Relaxed surfaces of ScW2C3 (P63/mmc)

Miller indices refer to the conventional cell with roughly a = 3.0 Å, c = 16.3 Å. A slab's termination, or an adsorbate's site, needn't be the most stable one. Unless it was free, the lattice is the bulk crystal's, which may come from another functional.

A (10-10) slab (24 C, 8 Sc and 16 W atoms), relaxed in PBEsol:
48
Lattice="3.0068 0 0 0 16.2971 0 0 0 26.1839" pbc="T T F"
W 1.503 10.826 7.661
W 1.503 13.62 7.661
C 0 9.545 8.164
C 0 14.9 8.164
C 0 12.223 8.437
Sc 1.503 0.067 9.094
Sc 1.503 8.082 9.094
C 0 1.47 9.959
C 0 6.678 9.959
W 0 10.8 10.063
W 0 13.645 10.063
C 0 4.074 10.582
W 1.503 2.621 10.947
W 1.503 5.527 10.947
C 1.503 9.545 10.867
C 1.503 12.223 10.944
C 1.503 14.9 10.867
Sc 0 8.168 11.773
Sc 0 16.278 11.773
W 1.503 10.802 12.627
W 1.503 13.644 12.627
C 1.503 1.412 12.652
C 1.503 6.737 12.652
C 1.503 4.074 12.758
C 0 12.223 13.426
C 0 9.56 13.532
C 0 14.885 13.532
W 0 2.653 13.557
W 0 5.495 13.557
Sc 1.503 0.019 14.411
Sc 1.503 8.129 14.411
C 0 4.074 15.24
W 0 10.77 15.236
W 0 13.676 15.236
C 0 1.397 15.317
C 0 6.752 15.317
C 1.503 12.223 15.602
W 1.503 2.652 16.121
W 1.503 5.497 16.121
C 1.503 9.619 16.225
C 1.503 14.827 16.225
Sc 0 8.215 17.09
Sc 0 16.23 17.09
C 1.503 4.074 17.747
C 1.503 1.397 18.02
C 1.503 6.752 18.02
W 0 2.677 18.523
W 0 5.471 18.523

A (0001) slab (12 C, 4 Sc and 8 W atoms), relaxed in PBEsol:
24
Lattice="3.0068 0 0 0 5.2079 0 0 0 31.1971" pbc="T T F"
Sc 0 0.026 7.681
C 1.503 0.902 8.864
C 0 3.506 8.912
W 0 1.785 10.098
W 1.503 4.316 10.123
C 1.503 0.881 11.51
C 0 3.468 11.543
W 0 1.743 12.932
W 1.503 4.348 12.94
C 1.503 0.87 14.165
C 0 3.475 14.168
Sc 0 0.002 15.598
Sc 1.503 2.602 15.6
C 0 1.734 17.032
C 1.503 4.336 17.029
W 1.503 0.861 18.265
W 0 3.463 18.257
C 0 1.723 19.687
C 1.503 4.344 19.654
W 1.503 0.819 21.099
W 0 3.496 21.074
C 0 1.702 22.333
C 1.503 4.306 22.285
Sc 1.503 2.578 23.516

A (10-12) slab (30 C, 10 Sc and 20 W atoms), relaxed in PBEsol:
60
Lattice="3.0068 0 0 0 17.109 0 0 0 27.3474" pbc="T T F"
C 0 13.278 7.509
W 0 9.24 8.031
C 1.503 7.856 8.173
Sc 1.503 14.649 8.508
Sc 0 6.227 8.609
C 1.503 1.892 8.736
W 0 0.563 8.895
W 0 11.998 8.872
C 1.503 4.609 9.022
C 1.503 10.354 9.126
W 0 3.263 9.576
C 0 15.825 9.827
C 1.503 12.908 9.996
W 1.503 8.491 10.332
C 0 7.043 10.729
C 0 1.178 10.893
Sc 1.503 5.46 11.183
Sc 0 14.003 11.182
W 1.503 16.713 11.186
W 1.503 11.16 11.27
C 0 3.79 11.563
C 0 9.535 11.62
W 1.503 2.325 12.075
C 0 12.064 12.425
C 1.503 15.043 12.456
W 0 7.671 12.804
C 1.503 0.458 13.282
C 1.503 6.217 13.273
W 0 15.951 13.649
Sc 0 4.591 13.674
W 0 10.34 13.698
Sc 1.503 13.146 13.674
C 1.503 2.966 14.075
C 1.503 8.725 14.065
W 0 1.512 14.544
C 1.503 11.249 14.892
C 0 14.228 14.922
W 1.503 6.857 15.272
C 0 16.756 15.727
C 0 5.393 15.784
W 1.503 15.131 16.078
Sc 1.503 3.722 16.165
W 1.503 9.579 16.161
Sc 0 12.289 16.166
C 0 8.005 16.454
C 0 2.14 16.619
W 1.503 0.691 17.016
C 1.503 13.384 17.352
C 0 10.466 17.521
W 0 5.92 17.772
C 1.503 15.938 18.222
C 1.503 4.573 18.325
W 0 8.619 18.452
W 0 14.294 18.476
C 1.503 7.291 18.611
Sc 0 2.956 18.739
Sc 1.503 11.643 18.839
C 1.503 1.327 19.174
W 0 17.052 19.316
C 0 13.014 19.839

A (10-11) slab (48 C, 16 Sc and 32 W atoms), relaxed in PBEsol:
96
Lattice="3.0068 0 0 0 33.0077 0 0 0 25.2018" pbc="T T F"
Sc 0 16.252 7.586
W 0 26.88 7.554
W 1.503 10.666 7.75
C 1.503 25.546 7.882
W 0 29.623 7.917
C 0 9.316 8.03
W 1.503 13.383 8.221
C 0 2.34 8.33
C 1.503 28.165 8.511
C 1.503 17.386 8.575
Sc 0 23.983 8.62
C 1.503 30.838 8.625
Sc 1.503 7.752 8.684
C 0 11.893 8.77
C 0 3.568 9.049
C 0 14.532 9.04
C 0 6.205 9.292
C 1.503 22.496 9.305
W 1.503 2.109 9.624
C 1.503 19.859 9.563
W 0 18.411 9.749
Sc 0 32.11 9.698
W 1.503 26.54 9.936
W 1.503 4.912 9.97
W 0 10.204 10.131
W 0 21.24 10.143
Sc 1.503 15.712 10.212
W 1.503 29.358 10.32
C 0 25.193 10.569
C 1.503 8.824 10.692
W 0 12.981 10.659
C 1.503 0.434 10.813
C 0 27.826 11
Sc 0 7.31 11.328
C 1.503 11.433 11.258
C 0 16.962 11.273
Sc 1.503 23.718 11.293
C 0 30.496 11.285
C 1.503 3.066 11.519
C 1.503 14.055 11.72
C 0 19.556 11.737
C 1.503 5.709 11.891
W 0 1.505 12.014
C 0 22.2 11.99
W 1.503 18.045 12.343
Sc 1.503 31.765 12.373
W 0 4.317 12.539
W 0 26.195 12.478
W 1.503 9.722 12.663
W 1.503 20.852 12.724
Sc 0 15.281 12.829
W 0 29.001 12.859
W 1.503 12.533 13.188
C 1.503 24.846 13.211
C 0 8.33 13.311
C 1.503 27.491 13.464
C 0 32.991 13.482
C 0 10.972 13.683
C 0 2.605 13.944
Sc 1.503 6.729 13.874
C 1.503 16.55 13.917
Sc 0 23.328 13.909
C 1.503 30.084 13.928
C 1.503 19.221 14.202
C 0 13.605 14.388
W 1.503 1.058 14.543
C 0 5.215 14.51
C 1.503 21.853 14.633
W 0 17.688 14.882
Sc 0 31.334 14.989
W 1.503 3.835 15.071
W 1.503 25.806 15.058
W 0 9.127 15.232
W 0 20.507 15.266
Sc 1.503 14.936 15.504
W 1.503 28.636 15.453
W 0 11.93 15.578
C 0 27.188 15.639
C 1.503 7.833 15.91
C 0 24.55 15.897
C 1.503 10.471 16.153
C 1.503 32.514 16.162
C 1.503 2.145 16.432
Sc 0 6.287 16.518
C 0 16.208 16.577
Sc 1.503 23.063 16.582
C 0 29.661 16.627
C 0 18.881 16.691
C 1.503 11.699 16.872
W 0 0.655 16.981
C 1.503 4.723 17.172
W 1.503 17.423 17.285
C 0 21.501 17.32
W 0 3.372 17.452
W 1.503 20.167 17.648
Sc 1.503 30.794 17.615

A (10-14) slab (30 C, 10 Sc and 20 W atoms), relaxed in PBEsol:
60
Lattice="3.0068 0 0 0 19.3413 0 0 0 25.1392" pbc="T T F"
C 0 9.205 7.625
W 1.503 10.675 7.648
C 0 16.008 7.582
C 1.503 2.248 8.063
Sc 0 4.131 8.106
C 1.503 5.803 8.087
Sc 0 13.907 8.106
W 0 7.223 8.301
W 0 0.95 8.434
C 0 11.63 8.741
W 1.503 16.51 8.766
C 0 18.22 8.987
C 1.503 14.521 9.565
C 1.503 7.916 9.765
W 0 9.585 9.774
C 0 4.36 10.346
Sc 1.503 12.35 10.315
C 0 1.063 10.377
Sc 1.503 2.745 10.405
W 1.503 5.85 10.359
W 1.503 18.79 10.457
W 0 15.057 11.031
C 1.503 10.214 11.105
C 1.503 16.694 11.12
C 0 13.075 11.793
C 0 6.553 11.886
W 1.503 8.198 11.948
W 0 4.447 12.519
Sc 0 1.257 12.57
C 1.503 2.926 12.582
Sc 0 10.927 12.57
W 0 17.407 12.62
C 1.503 18.929 12.557
W 1.503 13.657 13.191
C 0 8.78 13.346
C 0 15.302 13.253
C 1.503 5.161 14.019
C 1.503 11.641 14.034
W 0 6.798 14.109
W 1.503 3.065 14.682
Sc 1.503 19.11 14.735
C 0 1.45 14.762
Sc 1.503 9.505 14.824
W 1.503 16.005 14.78
C 0 17.494 14.793
W 0 12.269 15.365
C 1.503 13.939 15.374
C 1.503 7.334 15.574
C 0 3.635 16.152
W 1.503 5.345 16.374
C 0 10.225 16.398
W 0 1.563 16.705
W 0 14.632 16.839
Sc 0 7.948 17.033
Sc 0 17.724 17.033
C 1.503 0.266 17.077
C 1.503 16.051 17.053
W 1.503 11.18 17.492
C 0 12.65 17.514
C 0 5.846 17.557

A (20-21) slab (48 C, 16 Sc and 32 W atoms), relaxed in PBEsol with the first 41 atoms held:
96
Lattice="3.0068 0 0 1.5034 32.6981 0 0 0 27.0215" pbc="T T F"
W 3.007 26.747 11.344
Sc 3.007 7.708 11.564
W 1.503 18.556 11.56
W 3.007 29.558 11.568
W 1.503 21.366 11.784
C 1.503 0.944 11.894
C 1.503 3.577 12.105
C 1.503 25.451 12.111
Sc 3.007 15.831 12.213
C 1.503 6.211 12.315
C 1.503 28.084 12.321
C 1.503 30.717 12.531
W 1.503 10.295 12.641
W 3.007 2.103 12.858
W 1.503 13.106 12.866
Sc 3.007 23.953 12.862
W 3.007 4.914 13.082
C 1.503 17.19 13.192
C 3.007 8.998 13.409
C 1.503 19.823 13.403
Sc 3.007 32.076 13.511
C 3.007 11.631 13.619
C 1.503 22.456 13.613
C 3.007 14.264 13.829
W 1.503 26.54 13.939
Sc 1.503 7.501 14.16
W 3.007 18.348 14.156
W 1.503 29.351 14.164
W 3.007 21.159 14.38
C 3.007 0.737 14.49
C 3.007 3.37 14.7
C 3.007 25.243 14.706
Sc 1.503 15.623 14.809
C 3.007 6.003 14.911
C 3.007 27.876 14.917
C 3.007 30.51 15.127
W 3.007 10.087 15.237
W 1.503 1.896 15.453
W 3.007 12.898 15.462
Sc 1.503 23.746 15.458
W 1.503 4.706 15.678
W 1.503 10.714 7.684
W 1.503 13.492 7.909
C 3.007 9.398 8.083
Sc 3.007 32.626 8.281
C 3.007 14.726 8.51
C 3.007 12.038 8.576
Sc 1.503 7.87 8.889
W 1.503 26.949 8.936
W 1.503 29.734 9.123
C 3.007 1.145 9.17
C 3.007 25.639 9.372
Sc 1.503 16.117 9.549
C 3.007 6.397 9.625
C 3.007 28.294 9.803
C 3.007 30.98 9.826
C 3.007 3.73 9.963
W 3.007 10.488 10.083
W 1.503 2.286 10.249
Sc 1.503 24.115 10.205
W 3.007 13.329 10.311
W 1.503 5.158 10.491
C 3.007 17.45 10.505
C 1.503 9.171 10.779
C 3.007 22.627 10.919
Sc 1.503 32.279 10.908
C 1.503 11.836 11.076
C 1.503 14.516 11.205
C 3.007 19.991 11.253
C 1.503 11.459 15.774
C 3.007 16.935 15.816
C 3.007 19.613 15.945
C 1.503 8.825 16.098
C 3.007 22.275 16.241
Sc 1.503 31.902 16.176
C 1.503 14.001 16.515
W 3.007 26.247 16.564
W 3.007 29.059 16.627
W 1.503 18.119 16.709
Sc 3.007 7.35 16.821
W 1.503 20.957 16.939
C 1.503 0.513 17.211
C 1.503 3.178 17.2
C 1.503 25.02 17.366
C 1.503 27.674 17.366
Sc 3.007 15.328 17.471
C 1.503 5.833 17.651
W 3.007 1.75 17.867
C 1.503 28.973 17.946
W 3.007 4.523 18.072
Sc 3.007 23.535 18.135
C 1.503 19.406 18.446
C 1.503 16.715 18.511
C 1.503 22.043 18.939
W 3.007 17.948 19.11
W 3.007 20.719 19.341

A (10-13) slab (30 C, 10 Sc and 20 W atoms), relaxed in PBEsol with the first 24 atoms held:
60
Lattice="3.0068 0 0 1.5034 18.0727 0 0 0 26.2494" pbc="T T F"
W 1.503 7.124 10.927
C 1.503 11.528 11.113
C 3.007 5.638 11.178
Sc 1.503 3.971 11.341
C 3.007 2.304 11.505
C 3.007 14.487 11.569
W 1.503 0.818 11.755
W 1.503 9.667 12.146
C 3.007 8.02 12.32
Sc 3.007 12.445 12.515
C 3.007 16.869 12.711
W 1.503 15.223 12.884
W 3.007 5.999 13.276
C 1.503 4.513 13.526
C 3.007 10.403 13.461
Sc 3.007 2.846 13.689
C 1.503 1.179 13.853
C 1.503 13.362 13.917
W 1.503 17.765 14.103
W 3.007 8.541 14.494
C 1.503 6.895 14.668
Sc 1.503 11.319 14.863
C 1.503 15.744 15.059
W 3.007 14.097 15.232
W 1.503 11.605 7.626
C 3.007 10.146 7.773
Sc 3.007 14.828 7.792
C 1.503 0.837 8.369
W 1.503 17.569 8.358
C 3.007 12.684 8.634
C 1.503 6.842 8.685
W 3.007 8.244 8.685
Sc 3.007 5.144 8.936
C 1.503 3.481 9.082
C 1.503 15.569 9.124
W 3.007 2.061 9.43
W 3.007 10.769 9.853
C 1.503 9.104 10.05
Sc 1.503 13.581 10.151
C 1.503 17.924 10.423
W 3.007 16.318 10.529
W 1.503 4.912 15.595
C 3.007 3.313 15.848
C 1.503 9.249 15.902
Sc 1.503 1.639 16.015
C 3.007 12.194 16.227
C 3.007 0.04 16.264
W 3.007 16.63 16.479
W 1.503 7.421 16.938
C 3.007 5.669 16.963
Sc 3.007 10.216 17.475
W 1.503 12.951 17.468
C 3.007 14.627 17.464
W 3.007 3.674 17.763
C 3.007 7.988 18.061
C 1.503 2.436 18.284
Sc 3.007 0.58 18.473
C 1.503 11.513 18.653
W 1.503 15.613 18.659
C 3.007 17.032 18.705

A (1 1 -2 12) slab (66 C, 22 Sc and 44 W atoms), relaxed in PBEsol:
132
Lattice="5.2079 0 0 0 24.3119 0 0 0 25.0885" pbc="T T F"
C 1.644 4.425 7.39
C 3.564 16.581 7.39
Sc 2.531 6.826 7.47
C 3.32 8.928 7.477
Sc 2.677 18.982 7.47
C 1.888 21.084 7.477
C 1.808 0.385 7.664
W 0.999 2.65 7.694
W 4.285 10.709 7.676
C 3.4 12.54 7.664
W 4.209 14.806 7.694
W 0.922 22.865 7.676
C 4.394 3.13 8.278
C 0.814 15.286 8.278
Sc 0.023 5.508 8.494
C 0.828 7.601 8.46
Sc 5.185 17.664 8.494
C 4.38 19.757 8.46
W 1.683 9.477 8.577
W 3.525 21.633 8.577
W 3.464 1.33 8.663
C 0.76 11.446 8.685
W 1.744 13.486 8.663
C 4.448 23.602 8.685
C 3.456 6.45 9.436
C 1.752 18.606 9.436
C 1.776 2.297 9.506
Sc 2.626 4.38 9.459
W 4.328 8.387 9.468
C 3.432 14.453 9.506
Sc 2.582 16.536 9.459
W 0.88 20.543 9.468
C 3.447 10.397 9.577
C 1.761 22.553 9.577
W 0.892 0.312 9.703
W 4.316 12.468 9.703
C 4.337 1.151 10.511
Sc 5.203 3.258 10.528
C 0.858 5.323 10.508
W 1.723 7.259 10.463
C 0.871 13.307 10.511
Sc 0.005 15.414 10.528
C 4.35 17.479 10.508
W 3.485 19.415 10.463
C 0.855 9.275 10.587
W 1.706 11.329 10.644
C 4.353 21.431 10.587
W 3.502 23.485 10.644
C 1.744 0.046 11.549
Sc 2.596 2.152 11.548
C 3.459 4.212 11.529
W 4.325 6.156 11.451
C 3.465 8.178 11.547
C 3.463 12.202 11.549
Sc 2.612 14.308 11.548
C 1.749 16.368 11.529
W 0.883 18.312 11.451
C 1.743 20.334 11.547
W 4.32 10.218 11.639
W 0.888 22.374 11.639
Sc 0 1 12.544
C 0.843 3.09 12.54
W 1.719 5.051 12.465
C 0.853 7.078 12.544
C 0.843 11.065 12.548
Sc 0 13.156 12.544
C 4.365 15.246 12.54
W 3.489 17.207 12.465
C 4.355 19.234 12.544
C 4.365 23.221 12.548
W 1.719 9.104 12.623
W 3.489 21.26 12.623
W 4.32 3.938 13.449
W 0.888 16.094 13.449
C 3.463 1.954 13.54
C 3.465 5.977 13.542
Sc 2.596 12.003 13.54
C 1.744 14.11 13.54
C 1.743 18.133 13.542
Sc 2.612 24.159 13.54
W 4.325 8 13.637
C 3.459 9.943 13.56
W 0.883 20.155 13.637
C 1.749 22.099 13.56
W 1.706 2.826 14.445
W 3.502 14.982 14.445
C 0.855 4.881 14.501
C 4.353 17.037 14.501
C 0.871 0.848 14.578
W 1.723 6.897 14.625
C 0.858 8.833 14.581
Sc 5.203 10.898 14.561
C 4.337 13.004 14.578
W 3.485 19.053 14.625
C 4.35 20.989 14.581
Sc 0.005 23.054 14.561
W 4.316 1.688 15.385
W 0.892 13.844 15.385
C 3.447 3.758 15.511
C 1.761 15.914 15.511
W 4.328 5.769 15.62
Sc 2.626 9.776 15.629
C 1.776 11.859 15.582
W 0.88 17.925 15.62
Sc 2.582 21.932 15.629
C 3.432 24.015 15.582
C 3.456 7.705 15.653
C 1.752 19.861 15.653
W 1.744 0.67 16.426
C 0.76 2.709 16.404
W 3.464 12.826 16.426
C 4.448 14.865 16.404
W 1.683 4.678 16.511
W 3.525 16.834 16.511
C 0.828 6.555 16.629
Sc 0.023 8.648 16.595
C 4.38 18.711 16.629
Sc 5.185 20.804 16.595
C 4.394 11.026 16.811
C 0.814 23.182 16.811
C 3.4 1.615 17.424
W 4.285 3.447 17.412
W 0.999 11.505 17.395
C 1.808 13.771 17.424
W 0.922 15.603 17.412
W 4.209 23.661 17.395
C 3.32 5.228 17.612
Sc 2.531 7.33 17.618
C 1.888 17.384 17.612
Sc 2.677 19.486 17.618
C 1.644 9.73 17.699
C 3.564 21.886 17.699

A (10-13) slab (60 C, 20 Sc and 40 W atoms), relaxed in PBEsol:
120
Lattice="6.0136 0 0 1.5034 18.0727 0 0 0 26.6407" pbc="T T F"
Sc 6.013 0.098 7.446
W 1.464 2.862 8.069
W 4.549 2.862 8.069
C 3.007 4.167 8.073
C 6.013 4.239 8.068
C 3.006 10.217 8.311
C 6.015 10.22 8.311
W 1.505 11.615 8.372
W 4.509 11.604 8.367
C 4.508 15.629 8.375
C 1.503 15.938 8.375
Sc 1.504 8.538 8.527
Sc 4.51 8.537 8.528
C 1.508 0.923 8.73
C 4.505 0.923 8.73
C 3.007 6.87 8.706
C 6.013 6.879 8.72
W 1.504 5.462 9.078
W 4.51 5.462 9.078
W 1.503 14.338 9.473
C 2.993 12.577 9.596
C 6.027 12.576 9.595
W 4.51 14.205 9.586
Sc 3.052 16.96 9.705
Sc 5.968 16.961 9.705
C 1.492 3.211 10.124
C 4.521 3.21 10.124
W 3.006 1.612 10.178
W 6.014 1.596 10.211
W 3.006 10.547 10.538
W 6.015 10.547 10.539
C 1.504 9.056 10.734
C 4.51 9.058 10.734
C 2.99 14.95 10.809
C 6.03 14.951 10.808
Sc 3.007 7.425 10.969
Sc 6.014 7.426 10.972
C 1.504 5.716 11.119
C 4.509 5.716 11.119
C 1.503 17.836 11.157
C 4.51 17.837 11.16
W 3.007 4.192 11.431
W 6.014 4.193 11.434
W 2.998 13.053 11.822
W 6.023 13.055 11.82
C 1.503 11.403 11.962
C 4.511 11.404 11.959
Sc 1.503 15.852 12.153
Sc 4.51 15.852 12.157
C 3.007 2.166 12.37
C 6.013 2.171 12.38
W 1.505 0.522 12.505
W 4.508 0.52 12.508
W 1.503 9.398 12.878
W 4.511 9.399 12.877
C 3.007 7.89 13.14
C 6.013 7.891 13.145
C 1.503 13.786 13.095
C 4.51 13.782 13.091
Sc 1.503 6.222 13.32
Sc 4.51 6.222 13.32
C 3.007 4.554 13.496
C 6.013 4.554 13.501
C 3.007 16.731 13.546
C 6.013 16.735 13.549
W 1.504 3.047 13.763
W 4.51 3.046 13.764
W 1.502 11.923 14.136
W 4.512 11.925 14.132
C 3.007 10.274 14.26
C 6.014 10.279 14.27
Sc 3.007 14.665 14.488
Sc 6.013 14.666 14.484
C 1.504 1.041 14.679
C 4.51 1.041 14.681
W 1.512 17.465 14.818
W 4.5 17.463 14.821
W 3.007 8.252 15.206
W 6.014 8.253 15.21
C 1.503 6.729 15.522
C 4.511 6.729 15.522
C 3.007 12.682 15.484
C 6.014 12.68 15.481
Sc 3.007 5.019 15.668
Sc 6.014 5.02 15.671
C 1.52 15.568 15.832
C 4.494 15.567 15.833
C 1.503 3.389 15.907
C 4.51 3.387 15.907
W 3.006 1.898 16.101
W 6.014 1.898 16.103
W 3.007 10.848 16.43
C 1.515 9.234 16.517
C 4.499 9.235 16.517
W 6.014 10.833 16.463
Sc 1.458 13.557 16.936
Sc 4.556 13.556 16.936
C 1.517 17.941 17.045
C 4.496 17.941 17.046
W 6.014 16.312 17.054
W 3.007 16.18 17.168
W 1.503 6.983 17.563
W 4.511 6.983 17.563
C 3.007 5.566 17.921
C 6.013 5.574 17.935
C 1.499 11.522 17.911
C 4.515 11.522 17.911
Sc 1.503 3.906 18.114
Sc 4.51 3.908 18.113
W 1.502 0.83 18.269
W 4.511 0.841 18.273
C 3.005 2.225 18.329
C 6.015 2.227 18.33
C 3.007 14.58 18.266
C 6.015 14.889 18.266
C 3.007 8.206 18.572
C 6.014 8.278 18.568
W 1.543 9.583 18.572
W 4.472 9.583 18.572
Sc 3.007 12.347 19.195
